Relaxed structures: I41/amd ScVO4(101) on I41/a BaWO4(001)

3 cells of ScVO4(101) on 3 of BaWO4(001), with [1-1-1] along [100]; the film is strained by +4.1% and −2.2% in the plane and −1.1% along its normal. The learned potential PET-MAD placed the film on the substrate, for up to three pairs of terminations. DFT then relaxed up to 6 Å on each side of the interface, with the rest of the substrate held and the rest of the film rigid, and the same atoms of each slab alone.

The interface (18 Ba, 168 O, 24 Sc, 24 V and 18 W atoms), relaxed in r2SCAN+rVV10:
252
Lattice="5.609 0 0 0 16.8271 0 0 0 50.4" pbc="T T F"
O 4.385 2.014 7.281
O 1.208 3.602 7.281
O 4.385 7.623 7.281
O 1.208 9.211 7.281
O 4.385 13.232 7.281
O 1.208 14.82 7.281
Ba 2.805 -0.002 8.201
Ba 2.805 5.607 8.201
Ba 2.805 11.217 8.201
W 5.605 2.802 8.286
W 5.605 8.411 8.286
W 5.605 14.021 8.286
O 0.81 1.493 9.22
O 4.795 4.106 9.232
O 0.81 7.102 9.22
O 4.795 9.715 9.232
O 0.81 12.711 9.22
O 4.795 15.324 9.232
O 3.533 1.507 10.357
O 2.076 4.098 10.355
O 3.533 7.116 10.357
O 2.076 9.707 10.355
O 3.533 12.725 10.357
O 2.076 15.316 10.355
Ba 0.001 0 11.343
W 2.805 2.803 11.345
Ba 0.001 5.609 11.343
W 2.805 8.412 11.345
Ba 0.001 11.218 11.343
W 2.805 14.021 11.345
O 1.509 2.088 12.342
O 4.1 3.521 12.342
O 1.509 7.697 12.342
O 4.1 9.13 12.342
O 1.509 13.306 12.342
O 4.1 14.739 12.342
O 4.1 0.717 13.483
O 1.509 4.892 13.483
O 4.1 6.326 13.483
O 1.509 10.501 13.483
O 4.1 11.935 13.483
O 1.509 16.11 13.483
W 2.804 0 14.483
Ba 0 2.804 14.483
W 2.804 5.609 14.483
Ba 0 8.414 14.483
W 2.804 11.218 14.483
Ba 0 14.023 14.483
O 2.088 1.295 15.483
O 3.521 4.314 15.483
O 2.088 6.904 15.483
O 3.521 9.923 15.483
O 2.088 12.514 15.483
O 3.521 15.532 15.483
O 4.892 1.295 16.623
O 0.717 4.314 16.623
O 4.892 6.904 16.623
O 0.717 9.923 16.623
O 4.892 12.514 16.623
O 0.717 15.532 16.623
W 0 0 17.623
Ba 2.804 2.804 17.623
W 0 5.609 17.623
Ba 2.804 8.414 17.623
W 0 11.218 17.623
Ba 2.804 14.023 17.623
O 1.295 0.717 18.623
O 4.314 4.892 18.623
O 1.295 6.326 18.623
O 4.314 10.501 18.623
O 1.295 11.935 18.623
O 4.314 16.11 18.623
O 4.314 2.088 19.763
O 1.295 3.521 19.763
O 4.314 7.697 19.763
O 1.295 9.13 19.763
O 4.314 13.306 19.763
O 1.295 14.739 19.763
Ba 2.823 5.659 20.693
Ba 2.791 16.804 20.727
W 0.006 2.792 20.763
W 0.002 8.417 20.761
Ba 2.803 11.188 20.786
W 5.603 14.03 20.776
O 0.7 7.108 21.742
O 0.714 1.536 21.814
O 4.831 4.056 21.756
O 4.982 9.701 21.823
O 0.746 12.766 21.796
O 4.855 15.29 21.792
O 2.099 4.14 22.645
O 3.488 12.668 22.828
O 1.936 15.384 22.789
O 3.528 1.345 22.853
O 3.417 7.079 22.971
O 2.343 9.825 23.183
W 2.921 2.858 23.587
W 2.557 13.953 23.659
Ba 0.086 5.571 23.889
W 2.824 8.356 24.052
Ba 5.512 16.808 24.249
Ba 5.497 11.147 24.268
O 4.264 3.486 24.507
O 1.219 13.322 24.592
O 1.663 2.44 24.796
O 1.31 7.737 24.79
O 3.723 14.599 24.864
O 4.261 8.736 25.067
O 3.325 11.847 26.416
O 5.08 6.209 26.519
O 1.576 9.74 26.532
O 1.294 0.588 26.642
Sc 0.187 8.163 26.686
O 5.432 15.252 26.71
Sc 3.994 13.791 26.803
Sc 2.024 2.531 26.859
O 3.324 4.12 26.945
O 3.888 1.337 27.065
O 2.122 6.942 27.126
O 0.175 12.495 27.084
V 2.904 10.465 27.365
O 0.481 3.716 27.494
V 4.737 4.823 27.501
V 1.093 15.986 27.541
O 4.293 9.428 27.586
O 2.498 14.964 27.576
V 3.789 1.367 28.735
V 1.895 7.006 28.745
V 0.057 12.57 28.746
O 0.444 7.983 28.764
O 2.334 2.305 28.907
O 4.258 13.577 28.863
O 2.55 10.797 28.981
O 4.619 5.126 29.167
O 0.819 16.232 29.189
O 5.119 2.054 29.52
O 1.829 5.455 29.52
O 1.379 13.273 29.531
O 3.699 16.664 29.515
O 3.204 7.707 29.56
O 5.505 11.078 29.576
Sc 0.908 3.612 29.82
Sc 4.667 9.169 29.795
Sc 2.803 14.78 29.838
Sc 3.533 5.702 30.935
Sc 1.675 11.309 30.927
Sc 5.41 0.093 30.956
O 2.651 3.792 31.228
O 0.804 9.387 31.209
O 4.532 15.01 31.24
O 1.247 1.561 31.331
O 4.998 7.181 31.291
O 3.119 12.799 31.296
O 5.466 4.272 31.491
O 3.581 9.918 31.471
O 1.742 15.493 31.497
O 3.99 1.303 32.024
O 2.121 6.912 32.024
O 0.251 12.521 32.024
V 2.578 2.281 32.058
V 0.708 7.89 32.058
V 4.447 13.499 32.058
V 5.272 4.459 33.163
O 3.856 5.435 33.191
V 3.402 10.068 33.163
O 1.986 11.044 33.191
V 1.533 15.677 33.163
O 0.116 16.653 33.191
O 2.332 2.454 33.722
O 0.462 8.063 33.722
O 4.202 13.672 33.722
O 5.142 2.979 34.029
O 1.003 5.118 33.96
O 3.273 8.588 34.029
O 4.743 10.727 33.96
O 1.403 14.197 34.029
O 2.873 16.336 33.96
Sc 4.311 1.024 34.28
Sc 2.441 6.634 34.28
Sc 0.571 12.243 34.28
Sc 1.291 3.189 35.437
Sc 5.03 8.798 35.437
Sc 3.161 14.407 35.437
O 0.455 1.239 35.676
O 4.194 6.848 35.676
O 2.324 12.457 35.676
O 2.728 4.71 35.751
O 0.858 10.319 35.751
O 4.597 15.928 35.751
O 3.265 1.767 35.99
O 1.396 7.376 35.99
O 5.135 12.985 35.99
O 5.48 4.393 36.516
V 4.067 5.371 36.549
O 3.61 10.002 36.516
V 2.197 10.98 36.549
O 1.74 15.611 36.516
V 0.328 16.589 36.549
V 3.022 1.94 37.654
O 1.606 2.916 37.683
V 1.153 7.548 37.654
O 5.345 8.525 37.683
V 4.892 13.158 37.654
O 3.475 14.134 37.683
O 3.821 5.544 38.213
O 1.952 11.153 38.213
O 0.082 16.762 38.213
O 4.316 2.706 38.388
O 2.447 8.315 38.388
O 0.577 13.924 38.388
O 2.946 0.422 38.484
O 1.076 6.031 38.484
O 4.815 11.64 38.484
Sc 0.162 4.148 38.772
Sc 3.901 9.757 38.772
Sc 2.032 15.366 38.772
Sc 4.7 0.526 39.937
Sc 2.83 6.136 39.937
Sc 0.961 11.745 39.937
O 0.401 2.13 40.196
O 1.871 4.319 40.185
O 4.141 7.739 40.196
O 0.002 9.928 40.185
O 2.271 13.348 40.196
O 3.741 15.537 40.185
O 4.731 4.829 40.616
O 2.861 10.438 40.616
O 0.992 16.047 40.616
O 3.203 1.759 40.84
O 1.333 7.368 40.84
O 5.073 12.977 40.84
V 1.768 2.774 40.938
V 5.508 8.383 40.938
V 3.638 13.992 40.938
O 4.978 0.365 42.327
V 4.533 4.96 42.32
O 3.108 5.974 42.327
V 2.663 10.569 42.32
O 1.239 11.583 42.327
V 0.793 16.178 42.32
O 1.657 2.814 42.581
O 5.397 8.424 42.581
O 3.527 14.033 42.581
Sc 3.456 1.605 42.827
Sc 1.586 7.214 42.827
Sc 5.326 12.823 42.827
O 2.076 0.128 43.106
O 4.272 3.461 43.075
O 0.206 5.737 43.106
O 2.402 9.071 43.075
O 3.946 11.345 43.106
O 0.533 14.68 43.075

The strained slab of I41/amd ScVO4(101) alone (96 O, 24 Sc and 24 V atoms), relaxed in r2SCAN+rVV10:
144
Lattice="5.609 0 0 0 16.8271 0 0 0 30.24" pbc="T T F"
O 1.304 0.77 6.913
O 3.497 4.104 6.885
O 5.043 6.38 6.913
O 1.627 9.713 6.885
O 3.173 11.989 6.912
O 5.367 15.322 6.885
Sc 2.126 2.622 7.153
Sc 0.256 8.232 7.153
Sc 3.995 13.84 7.153
O 3.921 1.413 7.401
O 2.051 7.021 7.401
O 0.182 12.631 7.401
O 0.6 3.857 7.668
V 4.787 4.878 7.665
O 4.34 9.466 7.668
V 2.917 10.487 7.665
O 2.47 15.075 7.668
V 1.048 16.096 7.665
V 3.808 1.452 9.044
V 1.939 7.061 9.044
V 0.069 12.67 9.044
O 2.374 2.469 9.145
O 0.505 8.078 9.145
O 4.244 13.687 9.145
O 4.58 5.016 9.366
O 2.71 10.625 9.366
O 0.84 16.234 9.366
O 5.18 2.089 9.785
O 1.833 5.514 9.793
O 3.311 7.698 9.785
O 5.573 11.123 9.793
O 1.441 13.307 9.785
O 3.703 16.732 9.794
Sc 0.877 3.697 10.055
Sc 4.617 9.306 10.055
Sc 2.747 14.915 10.055
Sc 5.426 0.064 11.199
Sc 3.556 5.673 11.199
Sc 1.687 11.282 11.199
O 2.61 3.804 11.499
O 0.74 9.413 11.499
O 4.48 15.022 11.499
O 1.275 1.51 11.601
O 5.014 7.12 11.6
O 3.144 12.728 11.601
O 5.434 4.28 11.748
O 3.565 9.889 11.748
O 1.695 15.498 11.748
O 3.983 1.302 12.293
V 2.57 2.281 12.326
O 2.113 6.911 12.293
V 0.7 7.89 12.326
O 0.243 12.52 12.293
V 4.439 13.499 12.326
V 5.264 4.458 13.431
V 3.395 10.067 13.431
V 1.525 15.676 13.431
O 3.848 5.435 13.46
O 1.978 11.044 13.46
O 0.108 16.653 13.46
O 2.324 2.454 13.99
O 0.454 8.063 13.99
O 4.194 13.672 13.99
O 0.996 5.117 14.228
O 4.735 10.727 14.228
O 2.865 16.336 14.228
O 5.134 2.979 14.297
O 3.265 8.588 14.297
O 1.395 14.197 14.297
Sc 4.303 1.024 14.549
Sc 2.433 6.633 14.549
Sc 0.564 12.242 14.549
Sc 1.283 3.189 15.705
Sc 5.022 8.798 15.705
Sc 3.153 14.407 15.705
O 0.447 1.238 15.944
O 4.186 6.848 15.944
O 2.316 12.457 15.944
O 2.72 4.709 16.02
O 0.85 10.318 16.02
O 4.589 15.927 16.02
O 3.257 1.767 16.259
O 1.388 7.376 16.259
O 5.127 12.985 16.259
O 5.472 4.392 16.784
V 4.059 5.37 16.818
O 3.602 10.001 16.784
V 2.189 10.979 16.818
O 1.733 15.61 16.784
V 0.32 16.588 16.818
V 3.014 1.939 17.923
V 1.145 7.548 17.923
V 4.884 13.157 17.923
O 1.598 2.915 17.951
O 5.337 8.524 17.951
O 3.468 14.133 17.951
O 3.813 5.543 18.482
O 1.944 11.153 18.482
O 0.074 16.762 18.482
O 4.308 2.705 18.656
O 2.439 8.315 18.656
O 0.569 13.924 18.656
O 2.938 0.421 18.752
O 1.068 6.03 18.752
O 4.808 11.639 18.752
Sc 0.154 4.147 19.04
Sc 3.893 9.756 19.04
Sc 2.024 15.366 19.04
Sc 4.692 0.526 20.205
Sc 2.822 6.135 20.205
Sc 0.953 11.744 20.205
O 0.393 2.13 20.465
O 1.863 4.319 20.453
O 4.133 7.739 20.465
O 5.603 9.928 20.453
O 2.263 13.348 20.465
O 3.733 15.537 20.453
O 4.723 4.829 20.885
O 2.854 10.438 20.885
O 0.984 16.047 20.885
O 3.195 1.759 21.108
O 1.325 7.368 21.108
O 5.065 12.977 21.108
V 1.76 2.774 21.207
V 5.5 8.383 21.207
V 3.63 13.992 21.207
O 4.97 0.364 22.596
V 4.525 4.959 22.588
O 3.1 5.974 22.596
V 2.655 10.568 22.588
O 1.231 11.583 22.596
V 0.785 16.177 22.588
O 1.649 2.814 22.85
O 5.389 8.423 22.85
O 3.519 14.032 22.85
Sc 3.448 1.604 23.096
Sc 1.579 7.213 23.096
Sc 5.318 12.822 23.096
O 4.264 3.461 23.343
O 2.395 9.07 23.343
O 0.525 14.679 23.343
O 2.068 0.127 23.375
O 0.198 5.736 23.375
O 3.938 11.345 23.375
